Crystal record: PtAsO2F6 (Cmmm)

This crystal was derived from PtNO2F6 (Cmmm; itself a constructed crystal) by replacing N by As.

We optimised the atoms and lattice with plane-wave r2SCAN+D3(BJ), keeping the symmetry. For comparison we relaxed it with rVV10 and r2SCAN+rVV10.

Computing times, on virtual CPUs of a shared Intel Xeon server
Method | k-points | One run
r2SCAN+D3(BJ) | 7×7×6 | 2.7 min on 1 CPU
rVV10 | 7×7×6 | 1.7 min on 1 CPU
r2SCAN+rVV10 | 7×7×6 | 1.9 min on 4 CPUs
HSE06+D3(BJ) | 7×7×6 | 1.8 min on 8 CPUs
One run is the wall time to compute the 10-atom cell from scratch, at fixed geometry with those k-points, plus any analysis of its bands, orbitals and charges, which differs between methods.

The cell's proportions changed by 36% as it relaxed. A machine-learned potential finds that this structure, once disturbed, distorts and gains at least 20 meV per atom. r2SCAN+D3(BJ) often misses the gap of magnetic compounds like this one. The density of states is a broadened average over interpolated bands, and can be 20% or more from the value at the Fermi level itself. The spins were started parallel, and another order may lie lower.

Property | r2SCAN+D3(BJ) | rVV10 | r2SCAN+rVV10
Formation energy (eV/atom) | −1.153 | −1.145 | −1.184
Spin moment per atom (μB) | 0.10 | 0.10 | 0.10
Volume per atom (Å³) | 12.94 | 13.47 | 12.55
Density of states at E_F (states/eV per atom) | 0.39 | 0.54 | 0.38
Highest phonon at Γ (cm⁻¹) | 1051 | 966 | n/a

It has no band gap in r2SCAN+D3(BJ), and the states at the Fermi level are mainly F p and Pt d.

At 0 K, r2SCAN+D3(BJ) finds it unstable, with imaginary vibration at the zone centre (down to 151i cm⁻¹).

The crystal is orthorhombic (Cmmm). Its primitive cell in fractional coordinates:
a, b, c = 4.844, 4.844, 5.727 Å; α, β, γ = 90°, 90°, 105.62°
As 0.5 0.5 0.5
O 0.706 0.294 0.5
O 0.294 0.706 0.5
F 0.7574 0.2426 0
F 0.2426 0.7574 0
F 0.2297 0.2297 0.2407
F 0.7703 0.7703 0.7593
F 0.7703 0.7703 0.2407
F 0.2297 0.2297 0.7593
Pt 0 0 0